Relaxed structures: F-43m ZnTe(110) on Pnma Sr3SiO(100)

3 cells of ZnTe(110) on 1 of Sr3SiO(100), with [1-1-2] along [001]; the film is strained by −4.5% and −4.6% in the plane and +3.8% along its normal. The learned potential PET-MAD placed the film on the substrate, for up to three pairs of terminations. DFT then relaxed up to 6 Å on each side of the interface, with the rest of the substrate held and the rest of the film rigid, and the same atoms of each slab alone.

The interface (14 O, 14 Si, 42 Sr, 27 Te and 27 Zn atoms), relaxed in r2SCAN+rVV10:
124
Lattice="7.1204 0 0 0 10.0566 0 0 0 57.6" pbc="T T F"
Sr 1.285 0.062 6.901
Sr 1.285 4.967 6.9
Sr 3.932 2.515 7.971
O 3.379 0.053 8.192
O 3.379 4.97 8.19
Sr 3.501 7.544 8.217
Si 0.223 7.542 8.333
Si 0.118 2.514 8.447
Sr 5.576 5.193 9.638
Sr 5.574 9.891 9.639
Sr 2.043 0.248 10.253
Sr 2.043 4.779 10.252
Si 3.635 7.543 11.605
O 7.112 0.012 11.749
Sr 6.735 2.515 11.735
O 7.113 5.014 11.748
Sr 0.329 7.543 11.72
Si 3.574 2.515 11.909
Sr 5.162 5.318 13.325
Sr 5.162 9.767 13.325
Sr 1.602 0.29 13.678
Sr 1.602 4.738 13.678
Sr 3.958 2.514 15.234
Si 7.096 7.543 15.161
O 3.56 0 15.278
O 3.56 5.028 15.278
Sr 3.163 7.543 15.323
Si 0.025 2.514 15.395
Sr 5.519 5.318 16.878
Sr 5.519 9.767 16.878
Sr 1.958 0.29 17.232
Sr 1.958 4.738 17.232
Si 3.585 7.543 18.715
O 0 0 18.832
Sr 6.723 2.514 18.788
O 0 5.028 18.832
Si 3.535 2.514 18.949
Sr 0.398 7.543 18.876
Sr 5.162 5.318 20.432
Sr 5.162 9.767 20.432
Sr 1.602 0.29 20.785
Sr 1.602 4.738 20.785
Sr 3.958 2.514 22.341
Si 7.096 7.543 22.269
O 3.56 0 22.386
O 3.56 5.028 22.386
Sr 3.163 7.543 22.43
Si 0.025 2.514 22.503
Sr 5.519 5.318 23.986
Sr 5.519 9.767 23.986
Sr 1.958 0.29 24.339
Sr 1.958 4.738 24.339
Sr 0.363 7.523 25.81
Si 3.557 7.511 25.795
Sr 6.816 2.539 25.891
O 0.005 5.047 25.944
O 0.031 10.042 25.88
Si 3.539 2.514 25.985
Sr 5.094 9.824 27.378
Sr 5.112 5.249 27.607
Sr 1.558 0.083 27.928
Sr 1.482 4.991 28.105
Si 6.955 7.741 28.964
Si 6.729 2.498 29.106
Sr 3.528 2.433 29.172
O 3.68 9.996 29.302
O 3.548 5.013 29.492
Sr 3.306 7.585 29.717
Sr 5.631 0.122 30.928
Zn 7.106 6.917 31.029
Zn 0.681 2.793 31.11
Sr 4.641 4.566 31.642
Te 2.759 1.568 32.467
Te 0.828 5.006 32.493
Te 4.834 7.688 32.791
Zn 2.764 9.173 33.196
Te 6.24 1.391 34.582
Te 3.961 4.691 34.908
Zn 5.982 8.921 34.935
Zn 3.78 2.142 34.956
Zn 1.523 5.447 35.006
Te 1.319 8.056 34.974
Zn 0.061 2.022 36.986
Te 2.57 1.334 37.108
Te 0.257 4.624 37.119
Te 4.95 8.024 37.138
Zn 4.942 5.44 37.155
Zn 2.513 8.838 37.165
Te 6.158 1.314 39.347
Zn 3.708 2.096 39.346
Te 3.784 4.666 39.347
Zn 1.334 5.448 39.346
Te 1.411 8.018 39.347
Zn 6.081 8.8 39.346
Te 2.598 1.314 41.579
Zn 0.148 2.096 41.579
Te 0.224 4.666 41.579
Zn 4.894 5.448 41.579
Te 4.971 8.018 41.579
Zn 2.521 8.8 41.579
Te 6.158 1.314 43.811
Zn 3.708 2.096 43.811
Te 3.784 4.666 43.811
Zn 1.334 5.448 43.811
Te 1.411 8.018 43.811
Zn 6.081 8.8 43.811
Zn 0.167 2.111 45.998
Zn 4.914 5.463 45.998
Zn 2.541 8.815 45.998
Te 2.625 1.333 46.077
Te 0.251 4.685 46.077
Te 4.998 8.037 46.077
Te 6.157 1.319 48.209
Te 3.783 4.671 48.209
Te 1.41 8.023 48.209
Zn 3.684 2.085 48.392
Zn 1.311 5.437 48.392
Zn 6.058 8.789 48.392
Zn 0.56 2.396 49.953
Zn 5.307 5.748 49.953
Zn 2.933 9.1 49.953
Te 2.767 1.443 50.759
Te 0.394 4.795 50.759
Te 5.141 8.147 50.759

The strained slab of F-43m ZnTe(110) alone (27 Te and 27 Zn atoms), relaxed in r2SCAN+rVV10:
54
Lattice="7.1204 0 0 0 10.0566 0 0 0 32" pbc="T T F"
Te 2.767 1.43 6.822
Te 0.394 4.782 6.822
Te 5.141 8.135 6.822
Zn 0.555 2.381 7.62
Zn 5.302 5.733 7.62
Zn 2.929 9.085 7.62
Zn 3.685 2.079 9.188
Zn 1.311 5.431 9.188
Zn 6.058 8.783 9.188
Te 6.157 1.311 9.37
Te 3.783 4.664 9.37
Te 1.41 8.016 9.37
Te 2.618 1.33 11.502
Te 0.245 4.682 11.502
Te 4.992 8.034 11.502
Zn 0.162 2.108 11.581
Zn 4.909 5.46 11.581
Zn 2.536 8.812 11.581
Te 6.147 1.317 13.766
Zn 3.696 2.099 13.765
Te 3.773 4.67 13.766
Zn 1.323 5.452 13.765
Te 1.4 8.022 13.766
Zn 6.07 8.804 13.765
Te 2.586 1.317 15.998
Zn 0.136 2.099 15.998
Te 0.213 4.67 15.998
Zn 4.883 5.452 15.998
Te 4.96 8.022 15.998
Zn 2.51 8.804 15.998
Te 6.147 1.317 18.23
Zn 3.696 2.099 18.23
Te 3.773 4.67 18.23
Zn 1.323 5.452 18.23
Te 1.4 8.022 18.23
Zn 6.07 8.804 18.23
Zn 0.156 2.114 20.417
Zn 4.903 5.466 20.417
Zn 2.53 8.819 20.417
Te 2.613 1.337 20.497
Te 0.24 4.689 20.497
Te 4.987 8.041 20.497
Te 6.146 1.323 22.628
Te 3.772 4.675 22.628
Te 1.399 8.027 22.628
Zn 3.673 2.088 22.811
Zn 1.3 5.441 22.811
Zn 6.046 8.793 22.811
Zn 0.549 2.4 24.372
Zn 5.296 5.752 24.372
Zn 2.922 9.104 24.372
Te 2.756 1.447 25.178
Te 0.382 4.799 25.178
Te 5.129 8.151 25.178
